Relaxed structures from a DFT study of ZnEt2 adsorbed on bare wurtzite ZnO(10-10)

They can include metastable forms and reference structures, such as a clean host or a free molecule. Learned potentials proposed many of the starting structures, and made any amorphous part.

A slab (C4H10O88Zn89), relaxed in r2SCAN+rVV10 with the first 88 atoms held:
191
Lattice="14.2002 0 0 -4.99 12.9838 0 0 0 33" pbc="T T F"
O 3.46 1.016 5
O 9.461 2.196 5
O 1.262 3.377 5
O 7.263 4.557 5
O -0.936 5.737 5
O 5.065 6.918 5
O 11.066 8.098 5
O 2.867 9.278 5
O 8.868 10.459 5
O 0.668 11.639 5
O 6.67 12.819 5
Zn 12.986 1.065 5.344
Zn 4.787 2.246 5.344
Zn 10.788 3.426 5.344
Zn 2.588 4.606 5.344
Zn 8.589 5.787 5.344
Zn 0.39 6.967 5.344
Zn 6.391 8.148 5.344
Zn -1.808 9.328 5.344
Zn 4.193 10.508 5.344
Zn -4.006 11.688 5.344
Zn 1.995 12.869 5.344
Zn 10.117 0.603 5.815
Zn 1.917 1.783 5.815
Zn 7.918 2.964 5.815
Zn -0.281 4.144 5.815
Zn 5.72 5.324 5.815
Zn -2.479 6.505 5.815
Zn 3.522 7.685 5.815
Zn 9.523 8.865 5.815
Zn 1.324 10.046 5.815
Zn 7.325 11.226 5.815
Zn -0.875 12.406 5.815
O 0.483 0.443 5.964
O 6.484 1.623 5.964
O 12.485 2.803 5.964
O 4.286 3.984 5.964
O 10.287 5.164 5.964
O 2.088 6.344 5.964
O 8.089 7.525 5.964
O -0.11 8.705 5.964
O 5.891 9.885 5.964
O -2.308 11.066 5.964
O 3.693 12.246 5.964
O 10.58 1.04 7.765
O 2.381 2.22 7.765
O 8.382 3.401 7.765
O 0.182 4.581 7.765
O 6.184 5.761 7.765
O -2.016 6.942 7.765
O 3.985 8.122 7.765
O 9.986 9.303 7.765
O 1.787 10.483 7.765
O 7.788 11.663 7.765
O -0.411 12.844 7.765
Zn 0.013 0.011 7.878
Zn 6.014 1.191 7.878
Zn 12.015 2.372 7.878
Zn 3.816 3.552 7.878
Zn 9.817 4.732 7.878
Zn 1.617 5.912 7.878
Zn 7.619 7.093 7.878
Zn -0.581 8.273 7.878
Zn 5.42 9.454 7.878
Zn -2.779 10.634 7.878
Zn 3.222 11.814 7.878
Zn 3.03 0.621 8.675
Zn 9.03 1.801 8.675
Zn 0.831 2.982 8.675
Zn 6.832 4.162 8.675
Zn -1.367 5.343 8.675
Zn 4.634 6.523 8.675
Zn 10.635 7.703 8.675
Zn 2.436 8.883 8.675
Zn 8.437 10.064 8.675
Zn 0.238 11.244 8.675
Zn 6.239 12.425 8.675
O 7.588 0.453 8.758
O -0.611 1.634 8.758
O 5.39 2.814 8.758
O 11.391 3.994 8.758
O 3.191 5.175 8.758
O 9.192 6.355 8.758
O 0.993 7.535 8.758
O 6.994 8.716 8.758
O -1.205 9.896 8.758
O 4.796 11.076 8.758
O -3.403 12.257 8.758
O 0.691 11.692 10.537
Zn 7.126 0.041 10.642
O 3.494 1.005 10.581
Zn 13.143 1.208 10.648
O 9.48 2.227 10.56
Zn 4.917 2.376 10.645
O 1.29 3.404 10.569
Zn 10.936 3.558 10.641
O 7.278 4.586 10.562
O -0.908 5.753 10.562
Zn 8.725 5.928 10.64
O 5.072 6.95 10.573
Zn 0.556 7.069 10.603
O -3.118 8.112 10.566
Zn 6.528 8.289 10.642
O 2.895 9.309 10.553
Zn -1.705 9.486 10.602
O 8.902 10.489 10.56
Zn 4.337 10.652 10.642
Zn -3.846 11.836 10.649
O 6.703 12.848 10.558
Zn 2.727 4.761 10.652
Zn 10.115 0.603 11.434
Zn 1.927 1.774 11.445
Zn 7.901 2.958 11.441
Zn 5.703 5.322 11.441
Zn 11.704 6.472 11.428
O -0.09 8.73 11.39
Zn 9.512 8.867 11.445
Zn 1.333 10.1 11.448
Zn 7.325 11.226 11.441
Zn -0.28 4.144 11.471
O 10.271 5.157 11.547
Zn 3.503 7.707 11.468
O 3.691 12.259 11.54
Zn -0.837 12.375 11.526
O 0.488 0.444 11.563
O 6.466 1.627 11.57
O 12.489 2.809 11.554
O 4.271 3.986 11.558
O 2.074 6.358 11.592
O 8.082 7.529 11.556
O 5.889 9.89 11.556
O -2.306 11.056 11.574
Zn -0.546 8.274 13.184
O 10.589 1.044 13.344
O -1.996 6.945 13.33
O 1.733 10.488 13.311
O 2.382 2.201 13.367
O 8.373 3.402 13.352
O 0.182 4.606 13.383
O 6.17 5.747 13.364
O 3.942 8.124 13.396
O 10.009 9.314 13.359
O 7.795 11.663 13.357
O -0.398 12.729 13.433
Zn 0.039 0.007 13.518
Zn 5.98 1.148 13.519
Zn 12.028 2.381 13.504
Zn 3.789 3.573 13.508
Zn 9.819 4.727 13.497
Zn 1.586 5.983 13.547
Zn 7.614 7.082 13.504
Zn 5.406 9.453 13.502
Zn -2.731 10.648 13.502
Zn 3.177 11.802 13.473
Zn 10.494 7.561 13.934
Zn 6.082 12.281 13.95
Zn 2.922 0.471 13.994
Zn 8.883 1.656 13.952
Zn 0.689 2.856 13.971
Zn 6.66 3.987 13.958
Zn 4.478 6.383 13.977
Zn 8.292 9.917 13.959
Zn -1.504 5.231 14.077
Zn 2.28 8.831 14.06
O 7.564 0.43 14.308
O 13.575 1.61 14.314
O 5.326 2.768 14.307
O 11.363 3.972 14.315
O 3.127 5.173 14.33
O 9.177 6.335 14.309
O 0.865 7.608 14.347
O 6.962 8.688 14.304
O -1.174 9.786 14.287
O 4.748 11.059 14.292
O -3.406 12.216 14.338
Zn 0.305 11.244 14.57
Zn -0.789 8.757 15.787
H 3.028 10.492 15.942
H -0.316 5.813 16.003
H -2.087 5.949 16.296
H 1.977 9.088 16.301
C 0.963 11.041 16.443
C 2.198 10.139 16.566
C -1.091 6.077 16.74
H 1.23 12.05 16.77
C -0.874 7.507 17.246
H 0.189 10.712 17.151
H -1.024 5.327 17.534
H 2.592 10.082 17.587
H 0.079 7.574 17.778
H -1.655 7.78 17.958
